Relaxed crystal structures

Hg2AsO3 (P-31m), relaxed in r2SCAN+rVV10:
{"group": "P-31m", "cell": {"a": 4.845, "c": 13.062}, "sites": [["Hg", "2e", 0, 0, 0.1027], ["Hg", "2e", 0, 0, 0.3031], ["As", "2d", "1/3", "2/3", 0.5], ["O", "6k", 0.3781, 0, 0.4212]]}

Zr2O3S (P4/nmm), relaxed in r2SCAN+rVV10:
{"group": "P4/nmm", "origin": 2, "cell": {"a": 3.592, "c": 11.445}, "sites": [["Zr", "2c", 0.25, 0.25, 0.1109], ["Zr", "2c", 0.25, 0.25, 0.6688], ["O", "2a", 0.75, 0.25, 0], ["O", "4f", 0.75, 0.25, 0.2213], ["S", "2c", 0.25, 0.25, 0.4285]]}

Ba2AuO3 (C2/m), relaxed in r2SCAN+rVV10:
{"group": "C2/m", "cell": {"a": 5.894, "b": 13.033, "c": 5.89, "beta": 102.08}, "sites": [["Ba", "4g", 0, 0.3545, 0], ["Ba", "4h", 0, 0.1453, 0.5], ["Au", "2a", 0, 0, 0], ["Au", "2d", 0, 0.5, 0.5], ["O", "4i", 0.2196, 0, 0.7843], ["O", "4g", 0, 0.1565, 0], ["O", "4h", 0, 0.3426, 0.5]]}

Sr2AuO3 (C2/m), relaxed in r2SCAN+rVV10:
{"group": "C2/m", "cell": {"a": 5.603, "b": 12.568, "c": 5.599, "beta": 103.69}, "sites": [["Sr", "4g", 0, 0.3539, 0], ["Sr", "4h", 0, 0.1461, 0.5], ["Au", "2a", 0, 0, 0], ["Au", "2d", 0, 0.5, 0.5], ["O", "4i", 0.2277, 0, 0.7752], ["O", "4g", 0, 0.1621, 0], ["O", "4h", 0, 0.3364, 0.5]]}

Sr2AuO3 (Cmcm), relaxed in r2SCAN+rVV10:
{"group": "Cmcm", "cell": {"a": 12.579, "b": 5.568, "c": 10.752}, "sites": [["Sr", "8e", 0.3546, 0, 0], ["Sr", "8g", 0.1456, 0.0827, 0.25], ["Au", "4a", 0, 0, 0], ["Au", "4c", 0, 0.6395, 0.25], ["O", "8e", 0.1616, 0, 0], ["O", "8f", 0, 0.2823, 0.1128], ["O", "8g", 0.1628, 0.6136, 0.25]]}

Sr2AuO3 (C2/m), relaxed in r2SCAN+rVV10:
{"group": "C2/m", "cell": {"a": 5.591, "b": 12.574, "c": 27.136, "beta": 93.41}, "sites": [["Au", "2a", 0, 0, 0], ["Au", "4i", 0.3898, 0, 0.0992], ["Au", "4i", 0.055, 0, 0.1987], ["Au", "4i", 0.7039, 0, 0.2989], ["Au", "4i", 0.3524, 0, 0.3993], ["Au", "2c", 0, 0, 0.5], ["Sr", "4g", 0, 0.3548, 0], ["Sr", "8j", 0.4479, 0.3546, 0.0991], ["Sr", "8j", 0.0616, 0.3543, 0.198], ["Sr", "8j", 0.7063, 0.3537, 0.2987], ["Sr", "8j", 0.3527, 0.3539, 0.3993], ["Sr", "4h", 0, 0.3539, 0.5], ["O", "4i", 0.731, 0, 0.0446], ["O", "4i", 0.7605, 0, 0.1532], ["O", "4i", 0.3498, 0, 0.2431], ["O", "4i", 0.0587, 0, 0.354], ["O", "4i", 0.6462, 0, 0.4446], ["O", "4g", 0, 0.1617, 0], ["O", "8j", 0.4151, 0.1629, 0.0992], ["O", "8j", 0.0587, 0.1619, 0.1987], ["O", "8j", 0.7042, 0.1634, 0.299], ["O", "8j", 0.3524, 0.1621, 0.3994], ["O", "4h", 0, 0.1635, 0.5]]}

Ca2AuO3 (C2/m), relaxed in r2SCAN+rVV10:
{"group": "C2/m", "cell": {"a": 5.402, "b": 12.02, "c": 15.381, "beta": 95.49}, "sites": [["Au", "2a", 0, 0, 0], ["Au", "4i", 0.7073, 0, 0.1659], ["Au", "4i", 0.0948, 0, 0.333], ["Au", "2d", 0, 0.5, 0.5], ["Ca", "4g", 0, 0.3539, 0], ["Ca", "8j", 0.6319, 0.3523, 0.1656], ["Ca", "8j", 0.0849, 0.3531, 0.3303], ["Ca", "4h", 0, 0.1483, 0.5], ["O", "4i", 0.3179, 0, 0.0749], ["O", "4i", 0.3691, 0, 0.2557], ["O", "4i", 0.8188, 0, 0.4084], ["O", "4g", 0, 0.1677, 0], ["O", "8j", 0.6755, 0.1689, 0.1659], ["O", "8j", 0.0896, 0.168, 0.3316], ["O", "4h", 0, 0.3304, 0.5]]}

Sr2AgO3 (Cmcm), relaxed in r2SCAN+rVV10:
{"group": "Cmcm", "cell": {"a": 12.816, "b": 5.405, "c": 10.669}, "sites": [["Sr", "8e", 0.3522, 0, 0], ["Sr", "8g", 0.1474, 0.082, 0.25], ["Ag", "4a", 0, 0, 0], ["Ag", "4c", 0, 0.6195, 0.25], ["O", "8e", 0.1599, 0, 0], ["O", "8f", 0, 0.2885, 0.113], ["O", "8g", 0.1645, 0.6047, 0.25]]}

Ge2O3Se (C2), relaxed in r2SCAN+rVV10:
{"group": "C2", "cell": {"a": 8.976, "b": 4.91, "c": 5.591, "beta": 117.44}, "sites": [["Ge", "4c", 0.8726, 0, 0.6194], ["Se", "2a", 0, 0.2736, 0], ["O", "2b", 0, 0.8349, 0.5], ["O", "4c", 0.7561, 0.2394, 0.3627]]}
